Relaxed crystal structures

BeFe2O4 (C2), relaxed in r2SCAN+U:
{"group": "C2", "cell": {"a": 10.502, "b": 6.131, "c": 4.769, "beta": 95.77}, "sites": [["Be", "4c", 0.1385, 0, 0.4422], ["Fe", "2a", 0, 0.4266, 0], ["Fe", "2a", 0, 0.9604, 0], ["Fe", "4c", 0.2469, 0.7339, 0.0079], ["O", "4c", 0.0999, 0.2036, 0.2374], ["O", "4c", 0.1119, 0.7901, 0.2557], ["O", "4c", 0.1492, 0.4937, 0.8328], ["O", "4c", 0.1553, 0.9928, 0.7623]]}
